Relaxed structures: Fm-3m Au(110) on Fm-3m Rb2SnCl6(110)

6 cells of Au(110) on 1 of Rb2SnCl6(110), with [1-1-1] along [1-10]; the film is strained by −0.5% and −0.5% in the plane and +0.8% along its normal. The learned potential PET-MAD placed the film on the substrate, for up to three pairs of terminations. DFT then relaxed up to 6 Å on each side of the interface, with the rest of the substrate held and the rest of the film rigid, and the same atoms of each slab alone.

The interface (Au48Cl36Rb12Sn6), relaxed in r2SCAN+rVV10:
102
Lattice="7.087 0 0 0 10.0226 0 0 0 48" pbc="T T F"
Cl 1.761 5.017 7.298
Cl 5.324 5.009 7.305
Sn 3.54 5.011 8.928
Cl 3.537 2.56 9.002
Cl 3.547 7.46 9.006
Rb 7.086 2.684 9.142
Rb 0.001 7.34 9.15
Cl 1.848 5.013 10.74
Cl 5.234 5.009 10.74
Cl 5.377 0.004 10.79
Cl 1.707 10.02 10.788
Sn 0 0.001 12.547
Rb 3.545 2.523 12.536
Rb 3.543 7.499 12.536
Cl 0.003 2.447 12.559
Cl 7.081 7.579 12.558
Cl 1.728 0 14.269
Cl 5.359 0 14.269
Cl 1.816 5.011 14.357
Cl 5.271 5.011 14.357
Rb 0 2.506 16.085
Cl 3.543 2.568 16.085
Sn 3.543 5.011 16.085
Rb 0 7.517 16.085
Cl 3.543 7.455 16.085
Cl 1.816 5.011 17.813
Cl 5.271 5.011 17.813
Cl 1.728 0 17.901
Cl 5.359 0 17.901
Sn 0 0 19.629
Cl 0 2.443 19.629
Rb 3.543 2.506 19.629
Rb 3.543 7.517 19.629
Cl 0 7.579 19.629
Cl 1.728 0 21.356
Cl 5.359 0 21.356
Cl 1.816 5.011 21.444
Cl 5.271 5.011 21.444
Rb 0.003 2.512 23.152
Cl 3.538 2.575 23.171
Sn 3.544 5.013 23.176
Rb 0.001 7.513 23.154
Cl 3.55 7.452 23.167
Cl 5.364 0.017 24.876
Cl 1.826 5.023 24.927
Cl 5.261 5.008 24.928
Cl 1.752 10.008 24.895
Sn 0.006 0.004 26.615
Cl 0.034 2.451 26.666
Rb 3.536 2.468 26.657
Rb 3.547 7.565 26.658
Cl 7.06 7.578 26.675
Cl 5.259 0.054 28.27
Cl 1.797 9.985 28.31
Au 3.567 2.648 30.619
Au 5.892 4.286 30.562
Au 1.14 5.99 30.566
Au 3.468 7.621 30.635
Au 1.178 1.033 30.672
Au 5.863 9.247 30.694
Au 5.895 1.804 31.939
Au 1.161 3.509 31.911
Au 3.518 5.133 31.899
Au 5.876 6.759 31.92
Au 3.517 0.128 31.966
Au 1.144 8.473 31.951
Au 1.153 0.973 33.482
Au 3.518 2.646 33.489
Au 5.879 4.311 33.474
Au 1.162 5.958 33.474
Au 3.522 7.631 33.495
Au 5.885 9.306 33.486
Au 3.519 0.129 34.905
Au 5.88 1.803 34.905
Au 1.153 3.473 34.9
Au 3.521 5.137 34.891
Au 5.888 6.801 34.902
Au 1.16 8.473 34.907
Au 1.158 0.962 36.396
Au 3.52 2.632 36.396
Au 5.883 4.303 36.396
Au 1.158 5.973 36.396
Au 3.52 7.644 36.396
Au 5.883 9.314 36.396
Au 3.522 0.127 37.824
Au 5.884 1.797 37.824
Au 1.159 3.467 37.824
Au 3.522 5.138 37.824
Au 5.884 6.808 37.824
Au 1.159 8.479 37.824
Au 1.159 0.957 39.408
Au 3.521 2.628 39.408
Au 5.883 4.298 39.408
Au 1.159 5.968 39.408
Au 3.521 7.639 39.408
Au 5.883 9.309 39.408
Au 3.522 0.121 40.687
Au 5.884 1.791 40.687
Au 1.159 3.462 40.687
Au 3.522 5.132 40.687
Au 5.884 6.803 40.687
Au 1.159 8.473 40.687

The strained slab of Fm-3m Au(110) alone (Au48), relaxed in r2SCAN+rVV10:
48
Lattice="7.087 0 0 0 10.0226 0 0 0 24" pbc="T T F"
Au 1.159 0.966 6.988
Au 3.521 2.637 6.988
Au 5.884 4.307 6.988
Au 1.159 5.978 6.988
Au 3.521 7.648 6.988
Au 5.884 9.319 6.988
Au 3.521 0.131 8.273
Au 5.883 1.802 8.273
Au 1.159 3.472 8.273
Au 3.521 5.142 8.273
Au 5.883 6.813 8.273
Au 1.159 8.483 8.273
Au 1.158 0.967 9.843
Au 3.52 2.637 9.843
Au 5.883 4.308 9.843
Au 1.158 5.978 9.843
Au 3.52 7.649 9.843
Au 5.883 9.319 9.843
Au 3.52 0.133 11.249
Au 5.883 1.803 11.249
Au 1.158 3.473 11.249
Au 3.52 5.144 11.249
Au 5.883 6.814 11.249
Au 1.158 8.485 11.249
Au 1.158 0.968 12.748
Au 3.52 2.638 12.748
Au 5.883 4.309 12.748
Au 1.158 5.979 12.748
Au 3.52 7.65 12.748
Au 5.883 9.32 12.748
Au 3.522 0.133 14.176
Au 5.884 1.803 14.176
Au 1.159 3.473 14.176
Au 3.522 5.144 14.176
Au 5.884 6.814 14.176
Au 1.159 8.485 14.176
Au 1.159 0.963 15.76
Au 3.521 2.634 15.76
Au 5.883 4.304 15.76
Au 1.159 5.974 15.76
Au 3.521 7.645 15.76
Au 5.883 9.315 15.76
Au 3.522 0.127 17.039
Au 5.884 1.797 17.039
Au 1.159 3.468 17.039
Au 3.522 5.138 17.039
Au 5.884 6.809 17.039
Au 1.159 8.479 17.039
